Relaxed surfaces of GaCo7Ni8 (P4/mmm)

Miller indices refer to the conventional cell with roughly a = 3.5 Å, c = 14.2 Å. A slab's termination, or an adsorbate's site, needn't be the most stable one. Unless it was free, the lattice is the bulk crystal's, which may come from another functional.

A (114) slab (42 Co, 6 Ga and 48 Ni atoms, net moment 109.1 μB), relaxed in r2SCAN:
96
Lattice="4.9021 0 0 0 17.3773 0 0 0 24.1955" pbc="T T F"
Ga 0 11.892 6.821
Ni 1.223 9.693 7.034
Ni 3.679 9.693 7.034
Co 2.451 11.906 7.048
Ni 1.225 1.011 7.104
Ni 3.677 1.011 7.104
Co 0 3.163 7.136
Co 2.451 3.165 7.134
Ni 1.227 5.331 7.095
Ni 3.676 5.331 7.095
Co 0 7.482 7.081
Co 2.451 7.518 7.104
Ni 1.229 14.076 7.053
Ni 3.674 14.076 7.053
Co 0 16.227 7.118
Co 2.451 16.207 7.111
Co 2.451 6.092 9.042
Ni 1.228 8.258 9.026
Ni 3.674 8.258 9.026
Co 0 10.476 9.003
Ni 1.212 12.652 9.049
Ni 3.69 12.652 9.049
Co 2.451 14.804 9.047
Co 0 1.754 9.08
Co 2.451 1.755 9.078
Ni 1.224 3.932 9.089
Ni 3.678 3.932 9.089
Co 0 6.108 9.062
Ga 2.451 10.461 9.07
Co 0 14.783 9.052
Ni 1.23 16.972 9.075
Ni 3.672 16.972 9.075
Co 0 0.394 11.097
Co 2.451 0.395 11.099
Ni 1.224 2.565 11.105
Ni 3.678 2.565 11.105
Co 0 4.724 11.097
Co 2.451 4.741 11.108
Ni 1.226 6.872 11.061
Ni 3.676 6.872 11.061
Ga 0 9.094 11.07
Co 2.451 9.071 11.095
Ni 1.224 11.291 11.093
Ni 3.678 11.291 11.093
Co 0 13.439 11.071
Co 2.451 13.424 11.052
Ni 1.226 15.599 11.08
Ni 3.676 15.599 11.08
Ni 1.225 1.178 13.115
Ni 3.677 1.178 13.115
Co 2.451 3.338 13.125
Co 0 3.353 13.143
Ni 1.227 5.486 13.103
Ni 3.675 5.486 13.103
Co 0 7.706 13.101
Ga 2.451 7.683 13.126
Ni 1.225 9.905 13.135
Ni 3.677 9.905 13.135
Co 0 12.036 13.087
Co 2.451 12.053 13.098
Ni 1.227 14.212 13.09
Ni 3.676 14.212 13.09
Co 0 16.382 13.097
Co 2.451 16.383 13.099
Co 0 1.973 15.149
Co 2.451 1.994 15.144
Ni 1.239 4.125 15.147
Ni 3.663 4.125 15.147
Ga 0 6.316 15.126
Co 2.451 10.669 15.134
Ni 1.227 12.845 15.107
Ni 3.675 12.845 15.107
Co 0 15.022 15.117
Co 2.451 15.023 15.115
Ni 1.221 17.182 15.12
Ni 3.681 17.182 15.12
Co 2.451 6.301 15.192
Ni 1.223 8.519 15.17
Ni 3.679 8.519 15.17
Co 0 10.685 15.154
Co 0 0.57 17.085
Co 2.451 0.55 17.078
Ni 1.223 2.701 17.143
Ni 3.68 2.701 17.143
Co 0 4.871 17.148
Co 0 9.259 17.092
Co 2.451 9.295 17.114
Ni 1.225 11.446 17.101
Ni 3.678 11.446 17.101
Co 0 13.612 17.061
Co 2.451 13.614 17.059
Ni 1.226 15.766 17.091
Ni 3.676 15.766 17.091
Ni 1.228 7.084 17.161
Ni 3.674 7.084 17.161
Ga 2.451 4.885 17.375

A (001) slab (7 Co, 1 Ga and 8 Ni atoms, net moment 18.9 μB), relaxed in r2SCAN with the first 8 atoms held:
16
Lattice="3.4663 0 0 0 3.4663 0 0 0 26.5234" pbc="T T F"
Ni 1.733 0 10.554
Ni 0 1.733 10.554
Co 0 0 12.34
Co 1.733 1.733 12.34
Ni 1.733 0 14.125
Ni 0 1.733 14.125
Co 0 0 15.924
Co 1.733 1.733 15.901
Ni 1.733 0 7.081
Ni 0 1.733 7.081
Co 0 0 8.755
Co 1.733 1.733 8.754
Ni 1.733 0 17.672
Ni 0 1.733 17.672
Ga 0 0 19.524
Co 1.733 1.733 19.493

A (113) slab (35 Co, 5 Ga and 40 Ni atoms, net moment 91.9 μB), relaxed in r2SCAN with the first 30 atoms held:
80
Lattice="4.9021 0 0 2.4511 16.122 0 0 0 24.6423" pbc="T T F"
Co 2.451 14.844 10.295
Co 4.902 14.865 10.305
Ni 3.677 12.732 10.589
Ni 6.128 12.732 10.589
Co 2.451 10.532 10.839
Ga 4.902 10.532 10.839
Ni 3.677 8.332 11.088
Ni 6.128 8.332 11.088
Co 2.451 6.22 11.383
Co 4.902 6.2 11.373
Ni 1.226 4.06 11.653
Ni 3.677 4.06 11.653
Co 2.451 1.912 11.93
Co 4.902 1.912 11.93
Ni 3.677 15.886 12.206
Ni 6.128 15.886 12.206
Co 2.451 13.747 12.486
Co 4.902 13.726 12.476
Ni 3.677 11.614 12.771
Ni 6.128 11.614 12.771
Ga 2.451 9.414 13.02
Co 4.902 9.414 13.02
Ni 1.226 7.214 13.27
Ni 3.677 7.214 13.27
Co 2.451 5.082 13.554
Co 4.902 5.102 13.564
Ni 1.226 2.942 13.835
Ni 3.677 2.942 13.835
Co 2.451 0.794 14.111
Co 4.902 0.794 14.111
Co 4.902 8.353 7.134
Co 2.451 8.366 7.155
Ni 1.225 6.28 7.35
Ni 3.677 6.28 7.35
Co 2.451 4.143 7.648
Co 4.902 4.139 7.651
Ni 1.225 2.004 7.889
Ni 3.677 2.004 7.889
Co 2.451 16.007 8.198
Co 4.902 15.977 8.195
Ga 2.451 11.701 8.399
Ni 3.684 13.877 8.426
Ni 6.12 13.877 8.426
Co 4.902 11.746 8.664
Ni 3.675 9.554 8.853
Ni 6.129 9.554 8.853
Co 2.451 7.338 9.196
Co 4.902 7.352 9.205
Ni 1.223 5.171 9.492
Ni 3.679 5.171 9.492
Co 2.451 3.015 9.743
Co 4.902 3.014 9.75
Ni 1.231 0.879 10.04
Ni 3.671 0.879 10.04
Ni 3.675 14.767 14.377
Ni 6.129 14.767 14.377
Co 2.451 12.614 14.681
Co 4.902 12.626 14.683
Ni 3.677 10.485 14.957
Ni 6.127 10.485 14.957
Co 2.451 8.268 15.246
Ga 4.902 8.291 15.184
Ni 1.236 6.098 15.437
Ni 3.667 6.098 15.437
Co 2.451 3.967 15.735
Co 4.902 3.907 15.764
Ni 1.225 1.812 15.988
Ni 3.677 1.812 15.988
Co 2.451 15.783 16.218
Co 4.902 15.783 16.218
Ni 3.678 13.631 16.528
Ni 6.127 13.631 16.528
Co 2.451 11.504 16.791
Co 4.902 11.468 16.771
Ni 3.675 9.33 17.109
Ni 6.129 9.33 17.109
Co 4.902 7.122 17.327
Ni 1.231 5.039 17.529
Ni 3.671 5.039 17.529
Ga 2.451 7.204 17.601

A (112) slab (35 Co, 5 Ga and 40 Ni atoms, net moment 92.4 μB), relaxed in r2SCAN:
80
Lattice="4.9021 0 0 0 15.1617 0 0 0 25.6336" pbc="T T F"
Co 0 9.269 7.132
Co 2.451 9.287 7.151
Ni 1.226 7.271 7.673
Ni 3.676 7.271 7.673
Ni 1.233 14.928 7.7
Ni 3.669 14.928 7.7
Ga 2.451 12.754 7.841
Co 0 12.893 8.16
Co 0 5.212 8.284
Co 2.451 5.214 8.284
Ni 1.226 10.717 8.635
Ni 3.676 10.717 8.635
Ni 1.225 3.123 8.787
Ni 3.677 3.123 8.787
Co 0 1.079 9.307
Co 2.451 1.052 9.347
Co 0 8.608 9.343
Co 2.451 8.601 9.344
Ni 1.237 14.133 9.914
Ni 3.665 14.133 9.914
Ni 1.223 6.504 9.963
Ni 3.679 6.504 9.963
Ga 0 11.992 10.44
Co 2.451 12.011 10.397
Co 0 4.39 10.508
Co 2.451 4.393 10.506
Ni 1.226 2.313 11.083
Ni 3.676 2.313 11.083
Ni 1.228 9.888 11.051
Ni 3.675 9.888 11.051
Co 0 0.218 11.637
Co 2.451 0.234 11.638
Co 0 7.822 11.682
Co 2.451 7.826 11.686
Ni 1.226 13.307 12.222
Ni 3.676 13.307 12.222
Ni 1.224 5.712 12.252
Ni 3.678 5.712 12.252
Co 0 3.618 12.817
Co 2.451 3.618 12.817
Co 0 11.199 12.817
Ga 2.451 11.199 12.817
Ni 1.224 1.524 13.381
Ni 3.678 1.524 13.381
Ni 1.226 9.092 13.412
Ni 3.676 9.092 13.412
Co 2.451 14.573 13.948
Co 0 7.019 13.997
Co 2.451 7.003 13.995
Co 0 14.577 13.952
Ni 1.226 4.924 14.55
Ni 3.676 4.924 14.55
Ni 1.228 12.511 14.583
Ni 3.675 12.511 14.583
Co 0 2.847 15.125
Co 2.451 2.844 15.127
Ga 0 10.406 15.194
Co 2.451 10.388 15.237
Ni 1.223 0.733 15.67
Ni 3.679 0.733 15.67
Ni 1.237 8.266 15.72
Ni 3.665 8.266 15.72
Co 0 6.157 16.326
Co 2.451 6.185 16.286
Co 0 13.791 16.291
Co 2.451 13.798 16.29
Ni 1.225 4.114 16.847
Ni 3.677 4.114 16.847
Ni 1.226 11.682 16.999
Ni 3.676 11.682 16.999
Co 0 2.025 17.349
Co 2.451 2.023 17.35
Co 0 9.506 17.473
Ga 2.451 9.644 17.793
Ni 1.233 7.471 17.934
Ni 3.669 7.471 17.934
Ni 1.226 15.128 17.961
Ni 3.676 15.128 17.961
Co 0 13.13 18.501
Co 2.451 13.112 18.482
